Relaxed structures from a DFT study of an O vacancy near the interface of amorphous HfO2 on amorphous InGa3Zn2O8

They can include metastable forms and reference structures, such as a clean host or a free molecule. Learned potentials proposed many of the starting structures, and made any amorphous part.

A periodic cell (Ga30Hf40In10O159Zn20, charge +1, net moment 1 μB), relaxed in r2SCAN:
259
Lattice="11 0 0 0 11 0 0 0 25.96" pbc="T T T"
Ga 0.808 4.728 0.19
O 0.641 1.298 0.432
Ga 1.789 9.305 0.562
O 4.462 5.7 0.693
O 4.245 10.946 0.685
O 0.506 7.988 0.788
O 10.261 5.726 0.867
O 3.433 8.416 0.881
In 9.779 2.384 1.11
Zn 4.748 1.804 1.151
O 7.688 9.931 1.289
O 7.209 5.709 1.504
O 1.807 5.461 1.639
Zn 7.062 7.858 1.749
Zn 7.312 0.809 1.772
In 9.772 9.744 1.83
O 1.029 10.305 1.94
Zn 5.723 4.528 2.062
Ga 4.504 9.719 2.109
Ga 1.396 1.248 2.183
O 3.136 1.981 2.248
O 6.237 2.574 2.16
Ga 0.502 6.719 2.24
O 8.989 7.698 2.265
O 0.584 3.03 2.366
O 9.343 0.796 2.464
O 8.883 3.662 2.532
Ga 8.856 5.542 2.488
In 3.446 6.725 2.459
Zn 2.632 3.815 2.709
O 5.247 8.013 2.814
O 5.752 0.009 2.992
O 1.694 7.801 3.132
O 4.253 4.882 3.35
O 10.539 5.771 3.514
O 3.333 10.089 3.488
Zn 7.563 2.812 3.661
Ga 1.479 9.602 3.729
Zn 4.025 0.919 3.79
Ga 0.159 4.057 3.889
O 10.292 9.568 3.956
O 1.157 0.721 4.06
O 8.073 6.014 4.195
In 10.071 0.75 4.509
O 1.895 4.307 4.539
In 9.036 7.884 4.462
Ga 6.741 10.625 4.489
Ga 5.441 7.849 4.694
O 7.092 8.855 4.673
O 8.009 0.975 4.921
O 3.488 6.902 4.853
O 10.239 2.95 5.028
O 6.586 3.528 5.107
Ga 3.482 5.046 5.159
O 3.65 1.97 5.284
Ga 7.194 5.164 5.544
O 1.6 9.3 5.583
O 5.889 6.423 5.731
O 5.867 0.254 5.981
In 1.871 1.229 6.037
Ga 2.77 8.033 6.113
Zn 5.048 2.876 6.191
O 4.578 8.699 6.329
O 9.716 7.89 6.43
O 10.802 0.319 6.539
Zn 10.995 9.308 6.678
Ga 7.468 1.134 6.769
Ga 10.43 3.402 6.802
O 4.072 4.524 6.839
Ga 4.736 10.385 7.116
O 1.032 2.648 7.335
O 7.93 5.191 7.264
O 10.528 5.16 7.266
O 3.024 0.015 7.399
Zn 5.665 7.263 7.409
O 6.315 2.332 7.598
O 9.083 2.32 7.582
Ga 9.116 6.613 7.61
O 2.032 7.467 7.699
O 8.321 10.778 7.798
Ga 9.95 0.636 8.226
Zn 0.933 5.908 8.22
O 7.404 7.662 8.259
O 5.774 10.411 8.619
In 7.696 3.624 8.7
O 0.378 9.885 8.661
Ga 4.237 4.693 8.763
O 4.556 6.679 8.885
Ga 7.449 9.45 8.859
Ga 2.197 10.375 8.919
Zn 1.778 2.689 9.026
Zn 5.501 1.513 9.183
O 3.779 2.904 9.16
O 10.201 6.927 9.196
Ga 2.855 7.427 9.425
O 6.025 4.65 9.619
O 2.362 5.511 9.563
O 3.462 9.206 9.59
O 1.983 0.818 10.005
Ga 10.717 8.721 9.99
O 9.931 1.069 10.076
O 7.184 2.084 10.136
O 8.957 9.38 10.142
In 6.369 6.684 10.162
O 8.868 4.192 10.497
O 6.443 8.88 10.511
O 1.332 7.893 10.587
Ga 9.57 5.91 10.674
Ga 4.864 9.907 10.687
O 4.869 0.727 10.802
O 1.144 3.196 10.78
Ga 8.322 0.96 11.028
Zn 0.512 0.52 11.165
In 3.373 2.069 11.185
O 8.179 6.904 11.223
Ga 1.852 4.899 11.331
Zn 7.215 3.5 11.607
O 3.509 4.109 11.696
O 0.022 5.399 11.677
Ga 7.973 8.841 11.69
O 5.155 6.739 11.867
O 0.116 9.692 11.864
In 10.304 3.179 11.987
O 7.739 10.722 12.259
O 4.491 9.391 12.408
Ga 4.748 5.128 12.488
Ga 1.159 8.143 12.475
O 8.394 2.129 12.553
O 2.11 6.442 12.819
O 0.098 1.389 12.896
O 2.962 1.077 12.977
O 6.108 4.028 13.022
Zn 5.704 8.107 13.196
O 1.291 3.805 13.44
O 10.616 7.505 13.409
O 7.594 8.331 13.398
Zn 10.413 10.473 13.468
Zn 3.486 10.31 13.646
O 9.657 4.331 13.7
Hf 0.261 5.601 13.828
Hf 7.529 0.851 14.091
Hf 1.694 2.041 14.12
O 2.115 8.74 14.074
O 4.239 5.375 14.309
Zn 8.952 7.568 14.472
Hf 3.169 7.044 14.679
O 5.902 2.013 14.78
O 9.014 10.767 14.788
O 4.928 8.031 14.998
Hf 5.421 3.951 15.059
O 0.53 10.81 15.056
O 1.671 5.79 15.339
O 6.2 10.616 15.327
O 8.676 2.214 15.407
O 3.392 2.72 15.446
O 7.086 5.066 15.539
Hf 8.917 4.269 15.605
O 10.026 6.034 15.588
O 3.302 10.711 15.557
O 0.795 2.052 15.947
Hf 4.747 0.976 16.148
O 7.902 7.885 16.119
Hf 10.087 0.942 16.151
Hf 1.591 9.551 16.17
Hf 6.149 8.881 16.434
O 2.722 7.772 16.635
O 0.017 8.147 16.692
O 10.99 4.14 16.909
Hf 0.677 6.252 17.014
O 5.375 3.996 17.098
Hf 2.053 3.108 17.162
O 10.034 10.356 17.354
O 8.429 4.292 17.593
O 5.454 7.216 17.599
Hf 9.12 8.414 17.643
O 6.084 1.23 17.674
O 3.632 1.852 17.834
Hf 6.773 5.637 17.769
O 4.935 9.766 17.938
O 2.018 10.262 17.944
O 2.163 4.957 18.027
O 7.548 9.672 18.019
O 9.74 1.728 18.251
Hf 3.669 8.11 18.472
O 1.34 2.112 18.7
Hf 10.087 3.725 18.669
O 8.256 6.846 18.676
Hf 5.342 2.868 18.836
O 10.727 5.851 18.844
O 1.633 7.597 19.038
Hf 9.954 10.946 19.25
Hf 2.678 0.641 19.325
Hf 6.397 10.927 19.256
O 6.022 4.852 19.413
O 10.133 8.816 19.456
O 3.775 6.492 19.708
O 6.969 2.219 19.866
Hf 1.694 5.672 19.921
O 4.671 0.957 20.018
O 8.823 4.472 20.102
O 3.195 9.487 20.119
O 0.682 0.006 20.257
O 8.287 10.98 20.312
O 4.208 3.421 20.445
O 0.485 3.908 20.361
Hf 9.409 6.389 20.438
Hf 1.004 8.857 20.554
O 6.126 9.677 20.915
O 2.414 1.618 21.247
Hf 4.696 5.323 21.17
O 0.343 6.866 21.217
Hf 7.646 3.324 21.343
O 8.124 7.662 21.348
Hf 0.555 2.248 21.548
O 2.58 5.538 21.725
O 6.6 4.934 21.935
Hf 4.364 9.034 21.884
O 10.276 9.489 21.936
Hf 8.069 9.605 21.864
Hf 4.264 1.991 22.034
O 5.259 7.161 22.024
O 9.463 2.72 22.113
O 2.269 8.427 22.152
O 9.109 5.572 22.403
O 6.385 2.136 22.597
O 4.303 10.943 22.558
O 4.261 3.93 22.922
Hf 7.202 6.643 22.951
O 0.848 3.392 23.103
Hf 1.617 6.738 23.077
O 0.408 0.897 23.257
O 7.09 8.698 23.453
O 8.661 10.701 23.536
Hf 9.913 4.17 23.589
Hf 10.659 10.104 23.777
O 0.323 8.149 23.962
O 4.221 8.856 24.012
O 3.267 1.659 24.079
O 8.061 3.806 24.416
O 0.259 5.688 24.394
O 3.076 6.305 24.379
O 5.793 5.892 24.455
Hf 6.876 2.122 24.592
Hf 3.921 10.774 24.603
O 6.045 0.218 24.748
Hf 1.359 2.029 24.701
O 8.4 6.672 24.692
Hf 4.072 4.461 24.816
O 1.874 10.297 24.961
Hf 7.495 9.857 25.168
O 10.635 3.376 25.401
Hf 10.168 7.263 25.368
Hf 4.633 7.389 25.37
O 5.367 3.011 25.539
O 2.3 3.747 25.507
O 9.591 9.338 25.501
Zn 7.339 5.277 25.616
O 8.176 1.372 25.936
O 6.263 8.339 25.955

A periodic cell (Ga30Hf40In10O159Zn20, charge +2), relaxed in r2SCAN:
259
Lattice="11 0 0 0 11 0 0 0 25.96" pbc="T T T"
O 6.319 8.426 0.032
Ga 0.847 4.87 0.199
O 0.64 1.353 0.385
Ga 1.826 9.357 0.579
O 4.511 5.778 0.722
O 4.254 10.993 0.68
O 0.575 8.028 0.817
O 10.277 5.84 0.928
O 3.466 8.471 0.913
Zn 4.747 1.861 1.115
In 9.781 2.437 1.104
O 7.714 9.994 1.347
O 7.21 5.806 1.599
O 1.825 5.511 1.694
Zn 7.31 0.874 1.785
Zn 7.087 7.935 1.787
In 9.792 9.809 1.865
O 1.035 10.363 1.948
Zn 5.734 4.578 2.079
Ga 4.509 9.765 2.108
Ga 1.391 1.289 2.156
O 3.135 2.015 2.229
O 6.234 2.617 2.174
Ga 0.51 6.775 2.286
O 9.015 7.766 2.329
O 0.584 3.04 2.388
O 9.359 0.865 2.485
O 8.893 3.719 2.529
Ga 8.888 5.601 2.512
In 3.461 6.766 2.464
Zn 2.62 3.843 2.699
O 5.247 8.058 2.843
O 5.76 0.048 2.996
O 1.706 7.86 3.168
O 4.249 4.888 3.352
O 3.346 10.141 3.495
Zn 7.582 2.873 3.65
O 10.566 5.801 3.559
Ga 1.501 9.662 3.747
Zn 4.039 0.975 3.754
Ga 0.155 4.075 3.897
O 10.289 9.621 4.002
O 1.163 0.749 4.075
O 8.117 6.031 4.249
In 10.072 0.783 4.523
In 9.035 7.92 4.493
Ga 6.731 10.633 4.487
O 1.89 4.28 4.561
Ga 5.441 7.861 4.702
O 7.087 8.869 4.697
O 3.48 6.883 4.846
O 8.005 0.956 4.943
O 10.208 2.963 5.019
O 6.622 3.529 5.126
Ga 3.478 5.029 5.145
O 3.672 2.01 5.258
Ga 7.203 5.175 5.562
O 1.6 9.309 5.598
O 5.884 6.421 5.717
O 5.846 0.232 5.988
In 1.892 1.294 6.011
Ga 2.738 8.003 6.088
Zn 5.072 2.881 6.177
O 4.547 8.684 6.321
O 9.688 7.886 6.464
O 10.804 0.327 6.556
Zn 10.978 9.302 6.651
Ga 7.441 1.1 6.771
Ga 10.391 3.383 6.794
O 4.078 4.513 6.82
Ga 4.704 10.365 7.111
O 1.029 2.692 7.296
O 10.485 5.14 7.253
O 7.902 5.167 7.295
O 3.01 0.05 7.363
Zn 5.609 7.241 7.393
O 6.292 2.296 7.6
O 9.059 2.291 7.576
Ga 9.093 6.584 7.623
O 1.997 7.395 7.656
O 8.283 10.733 7.784
Ga 9.909 0.588 8.206
Zn 0.906 5.854 8.191
O 7.357 7.617 8.254
O 0.333 9.804 8.637
O 5.738 10.342 8.627
In 7.673 3.571 8.709
Ga 4.198 4.661 8.733
Ga 2.132 10.351 8.833
O 4.513 6.64 8.856
Ga 7.425 9.398 8.862
Zn 1.714 2.66 9.013
Zn 5.45 1.536 9.188
O 3.727 2.885 9.153
O 10.148 6.863 9.224
Ga 2.812 7.387 9.389
O 3.406 9.172 9.439
O 2.33 5.456 9.529
O 5.979 4.586 9.57
O 1.909 0.78 9.927
O 9.908 0.986 10.033
Ga 10.677 8.656 9.987
O 7.166 2.001 10.129
In 6.35 6.609 10.103
O 8.9 9.308 10.127
O 8.785 4.146 10.502
O 6.385 8.814 10.525
Ga 4.801 9.881 10.546
O 1.317 7.805 10.575
Ga 9.506 5.846 10.709
O 4.802 0.696 10.758
O 1.066 3.158 10.753
Ga 8.32 0.874 11
Zn 0.491 0.427 11.133
In 3.285 2.019 11.162
O 8.12 6.861 11.239
Ga 1.776 4.863 11.274
Zn 7.177 3.412 11.639
O 10.962 5.33 11.682
O 5.074 6.536 11.74
Ga 7.908 8.763 11.713
O 3.363 4.019 11.774
O 0.04 9.561 11.811
In 10.261 3.114 12.041
O 4.292 9.275 12.206
O 7.832 10.619 12.27
O 8.36 2.044 12.523
Ga 4.702 4.976 12.503
Ga 1.076 8.031 12.47
O 2.798 0.929 12.838
O 10.974 1.252 12.812
O 1.987 6.304 12.839
Zn 5.536 8.004 12.906
O 5.973 3.775 13.044
O 7.409 8.212 13.439
Zn 10.361 10.397 13.413
O 0.918 3.558 13.545
O 10.543 7.398 13.451
Zn 3.319 10.168 13.499
O 9.341 4.444 13.581
Hf 0.147 5.436 13.866
O 2.014 8.635 14.039
Hf 7.598 0.797 14.088
Hf 1.616 1.774 14.162
O 4.223 5.301 14.291
Zn 8.96 7.669 14.447
Hf 3.014 6.89 14.641
O 4.787 7.875 14.705
O 9.049 10.659 14.836
O 5.924 1.789 14.936
O 0.637 10.845 14.873
O 3.22 2.805 15.129
Hf 5.146 3.686 15.09
O 6.345 10.34 15.115
O 8.733 2.172 15.271
O 1.659 5.532 15.363
O 3.22 10.742 15.371
Hf 8.668 4.19 15.492
O 10.073 5.704 15.659
O 6.803 4.856 15.757
Hf 6.148 8.452 15.971
Hf 4.955 0.337 16.14
Hf 10.204 0.927 16.096
O 0.97 1.941 16.109
O 8.069 7.853 16.17
Hf 1.512 9.559 16.228
O 2.643 7.748 16.546
O 10.97 8.053 16.643
Hf 2.327 3.388 16.921
Hf 0.664 6.153 17.043
O 4.598 3.756 17.055
O 0.34 4.005 17.218
O 5.098 9.572 17.306
O 5.528 7.088 17.41
O 10.652 10.38 17.36
O 8.584 4.337 17.528
Hf 9.253 8.591 17.71
O 5.73 1.156 17.797
Hf 6.979 5.688 17.83
O 2.506 10.152 17.84
O 9.682 1.739 17.856
O 2.329 5.21 17.993
O 8.126 10.232 18.221
O 2.994 2.055 18.273
Hf 3.725 8.136 18.342
O 8.276 6.983 18.681
Hf 5.107 2.882 18.847
Hf 10.14 3.654 18.781
O 10.78 5.903 18.882
O 1.733 7.741 19.097
Hf 9.958 0.23 19.214
O 6.037 4.754 19.245
Hf 6.658 0.21 19.477
Hf 2.86 0.399 19.469
O 10.102 8.692 19.56
O 3.928 6.581 19.68
O 6.97 2.257 19.762
Hf 1.809 5.77 19.904
O 0.891 10.809 19.94
O 3.705 9.508 19.979
O 4.731 1.067 20.137
O 10.226 2.008 20.146
O 8.863 4.569 20.122
O 0.809 3.973 20.236
Hf 9.465 6.509 20.446
O 4.192 3.534 20.519
O 8.422 0.182 20.556
Hf 0.89 8.859 20.604
O 6.286 9.856 20.979
O 2.366 1.625 21.18
Hf 4.741 5.428 21.186
Hf 7.683 3.359 21.308
O 0.394 6.87 21.278
O 8.153 7.764 21.363
Hf 0.547 2.412 21.572
O 2.697 5.698 21.735
O 6.67 5.002 21.877
Hf 4.502 9.101 21.873
Hf 8.203 9.696 21.942
O 5.367 7.246 22.041
O 10.379 9.612 21.985
Hf 4.213 2.088 22.076
O 2.368 8.536 22.058
O 9.309 2.933 22.419
O 9.157 5.743 22.42
O 4.295 0.017 22.551
O 6.364 2.236 22.576
O 4.287 4.031 22.96
Hf 7.287 6.72 22.964
Hf 1.694 6.86 23.087
O 0.75 3.604 23.167
O 0.469 1.026 23.259
O 7.212 8.765 23.527
O 8.758 10.791 23.62
Hf 9.834 4.373 23.724
Hf 10.764 10.235 23.854
O 0.373 8.261 23.961
O 4.285 8.939 24.024
O 3.229 1.743 24.061
O 3.131 6.408 24.406
O 0.357 5.84 24.482
O 5.838 5.99 24.471
Hf 6.904 2.209 24.568
O 8.022 3.922 24.623
Hf 3.92 10.854 24.587
O 6.055 0.294 24.739
Hf 1.334 2.227 24.694
O 8.496 6.662 24.725
Hf 4.12 4.561 24.846
O 1.895 10.31 24.963
Hf 7.543 9.987 25.214
Hf 10.227 7.378 25.392
Hf 4.693 7.488 25.38
O 5.367 3.046 25.535
O 10.655 3.516 25.489
O 2.346 3.862 25.543
O 9.664 9.438 25.577
Zn 7.324 5.406 25.71
O 8.171 1.381 25.939

A periodic cell (Ga30Hf40In10O159Zn20, charge +2), relaxed in HSE06:
259
Lattice="11 0 0 0 11 0 0 0 25.96" pbc="T T T"
O 8.177 1.431 0.008
O 6.249 8.343 0.011
Ga 0.811 4.752 0.159
O 0.64 1.309 0.456
Ga 1.779 9.313 0.576
O 4.458 5.714 0.7
O 4.256 10.947 0.696
O 0.469 8.022 0.814
O 10.264 5.749 0.867
O 3.423 8.421 0.886
Zn 4.731 1.813 1.147
In 9.789 2.394 1.126
O 7.707 9.934 1.279
O 7.212 5.705 1.521
O 1.798 5.463 1.625
Zn 7.055 7.85 1.748
Zn 7.313 0.807 1.755
In 9.764 9.741 1.839
Zn 5.701 4.536 2.045
O 1.021 10.309 1.963
Ga 4.498 9.721 2.112
Ga 1.389 1.246 2.202
O 6.219 2.578 2.175
Ga 0.499 6.715 2.233
O 3.127 1.981 2.265
O 8.969 7.702 2.3
O 0.581 3.012 2.401
In 3.441 6.725 2.437
O 9.348 0.798 2.475
O 8.893 3.671 2.543
Ga 8.858 5.552 2.502
Zn 2.604 3.821 2.705
O 5.226 8.016 2.827
O 5.759 0.005 2.997
O 1.703 7.793 3.119
O 4.227 4.896 3.346
O 10.547 5.765 3.505
O 3.332 10.095 3.49
Zn 7.547 2.843 3.648
Ga 1.49 9.59 3.725
Zn 4.018 0.927 3.787
Ga 0.148 4.055 3.897
O 10.258 9.572 3.961
O 1.149 0.711 4.087
O 8.101 6.011 4.228
In 10.067 0.746 4.507
O 1.884 4.307 4.55
In 9.009 7.898 4.47
Ga 6.736 10.622 4.491
Ga 5.421 7.844 4.697
O 7.071 8.855 4.676
O 8.015 0.947 4.939
O 3.487 6.905 4.866
O 10.248 2.942 5.042
O 6.593 3.538 5.116
Ga 3.463 5.057 5.149
O 3.648 1.938 5.314
Ga 7.195 5.171 5.558
O 1.581 9.27 5.57
O 5.896 6.432 5.731
O 5.861 0.251 5.977
In 1.863 1.224 6.04
Ga 2.765 8.032 6.116
Zn 5.046 2.882 6.19
O 4.567 8.701 6.323
O 9.702 7.88 6.425
O 10.783 0.307 6.54
Zn 10.989 9.3 6.676
Ga 7.456 1.12 6.767
Ga 10.431 3.393 6.81
O 4.067 4.531 6.822
Ga 4.726 10.384 7.104
O 1.012 2.603 7.348
O 10.536 5.141 7.288
O 7.946 5.186 7.268
Zn 5.66 7.265 7.408
O 3.007 10.988 7.384
O 6.324 2.327 7.593
O 9.077 2.323 7.586
Ga 9.119 6.608 7.612
O 2.036 7.46 7.696
O 8.308 10.778 7.799
Ga 9.93 0.642 8.21
Zn 0.918 5.925 8.246
O 7.396 7.66 8.251
O 5.772 10.405 8.594
In 7.691 3.622 8.702
Ga 4.239 4.704 8.748
O 0.39 9.871 8.656
O 4.545 6.684 8.882
Ga 7.442 9.441 8.85
Ga 2.196 10.374 8.92
Zn 1.789 2.694 9.028
Zn 5.523 1.51 9.183
O 3.779 2.923 9.156
O 10.192 6.925 9.194
Ga 2.848 7.426 9.423
O 6.028 4.677 9.557
O 2.36 5.514 9.572
O 3.453 9.205 9.591
O 1.99 0.823 9.992
O 9.927 1.042 10.048
Ga 10.72 8.734 9.996
O 7.188 2.1 10.143
O 8.955 9.366 10.127
In 6.356 6.685 10.162
O 8.866 4.199 10.483
O 6.436 8.884 10.49
O 1.327 7.891 10.579
Ga 9.562 5.911 10.675
Ga 4.857 9.902 10.686
O 4.853 0.72 10.771
O 1.125 3.204 10.768
Ga 8.337 0.982 11.024
Zn 0.515 0.536 11.153
In 3.383 2.065 11.173
O 8.165 6.906 11.188
Ga 1.849 4.888 11.343
Zn 7.264 3.513 11.635
O 3.509 4.094 11.691
O 0.012 5.404 11.67
Ga 7.964 8.856 11.668
O 0.127 9.696 11.845
O 5.157 6.718 11.86
In 10.331 3.194 12.021
O 7.739 10.742 12.236
O 4.5 9.394 12.4
O 8.438 2.135 12.541
Ga 4.738 5.117 12.495
Ga 1.162 8.14 12.468
O 2.11 6.439 12.809
O 0.13 1.394 12.887
O 2.967 1.085 12.957
O 6.115 4.036 13.012
Zn 5.707 8.101 13.187
O 1.293 3.826 13.403
O 10.614 7.512 13.387
O 7.599 8.335 13.363
Zn 10.459 10.492 13.469
Zn 3.485 10.311 13.638
O 9.672 4.337 13.709
Hf 0.264 5.622 13.823
Hf 7.537 0.846 14.094
Hf 1.729 2.078 14.108
O 2.123 8.731 14.06
O 4.249 5.366 14.313
Zn 8.947 7.582 14.46
Hf 3.177 7.041 14.679
O 5.913 2.022 14.783
O 9.03 10.778 14.768
O 4.935 8.023 14.987
Hf 5.467 3.966 15.062
O 0.531 10.791 15.083
O 1.669 5.798 15.333
O 6.211 10.623 15.326
O 8.687 2.21 15.4
O 3.383 2.71 15.436
O 7.119 5.061 15.546
Hf 8.958 4.261 15.627
O 10.037 6.044 15.577
O 3.317 10.71 15.552
O 0.792 2.068 15.909
Hf 10.095 0.938 16.147
Hf 4.754 0.984 16.144
O 7.916 7.907 16.107
Hf 1.615 9.544 16.177
Hf 6.152 8.876 16.437
O 2.74 7.771 16.629
O 0.029 8.146 16.707
O 10.967 4.137 16.901
Hf 0.671 6.244 17.011
O 5.392 3.987 17.096
Hf 2.052 3.096 17.152
O 9.995 10.361 17.358
O 8.434 4.283 17.602
O 5.47 7.204 17.591
Hf 9.123 8.417 17.643
O 6.077 1.217 17.681
O 3.635 1.859 17.828
Hf 6.785 5.62 17.78
O 4.934 9.743 17.942
O 2.013 10.266 17.946
O 2.146 4.944 18.016
O 7.526 9.646 18.02
O 9.753 1.728 18.256
Hf 3.681 8.084 18.474
O 1.342 2.1 18.678
Hf 10.093 3.721 18.68
O 8.272 6.84 18.673
Hf 5.347 2.856 18.84
O 10.738 5.837 18.853
O 1.646 7.581 19.036
Hf 6.384 10.903 19.25
Hf 2.671 0.644 19.322
Hf 9.959 10.947 19.251
O 6.031 4.832 19.418
O 10.146 8.822 19.45
O 3.776 6.457 19.695
O 6.962 2.207 19.881
Hf 1.698 5.661 19.917
O 4.66 0.951 20.016
O 8.831 4.466 20.109
O 3.202 9.464 20.115
O 0.69 0.001 20.258
O 8.284 10.959 20.298
O 0.489 3.886 20.363
Hf 9.412 6.384 20.439
O 4.218 3.413 20.45
Hf 1.012 8.851 20.54
O 6.124 9.676 20.923
O 2.411 1.622 21.247
Hf 4.695 5.314 21.171
O 0.351 6.863 21.213
Hf 7.64 3.324 21.343
O 8.127 7.657 21.352
Hf 0.555 2.247 21.572
O 2.581 5.543 21.724
O 6.598 4.937 21.937
Hf 4.364 9.036 21.886
O 10.27 9.492 21.935
Hf 8.066 9.6 21.859
Hf 4.265 1.984 22.029
O 5.253 7.159 22.02
O 9.46 2.728 22.126
O 2.268 8.43 22.149
O 9.109 5.573 22.407
O 6.387 2.149 22.614
O 4.304 10.944 22.569
O 4.257 3.922 22.92
Hf 7.197 6.643 22.944
O 0.838 3.388 23.124
Hf 1.619 6.748 23.067
O 0.405 0.898 23.278
O 7.081 8.693 23.447
O 8.653 10.688 23.539
Hf 9.904 4.171 23.597
Hf 10.649 10.104 23.77
O 0.333 8.158 23.971
O 4.217 8.863 24.016
O 3.263 1.657 24.094
O 8.059 3.819 24.427
O 0.261 5.698 24.397
O 3.073 6.305 24.383
O 5.785 5.899 24.462
Hf 6.875 2.137 24.605
Hf 3.926 10.779 24.61
Hf 1.358 2.033 24.72
O 8.4 6.689 24.691
O 6.059 0.227 24.771
Hf 4.068 4.466 24.8
O 1.888 10.31 24.991
Hf 7.49 9.835 25.157
O 10.638 3.388 25.42
Hf 10.169 7.273 25.363
Hf 4.623 7.394 25.364
O 2.302 3.751 25.509
O 9.586 9.339 25.498
O 5.362 3.026 25.552
Zn 7.342 5.302 25.62
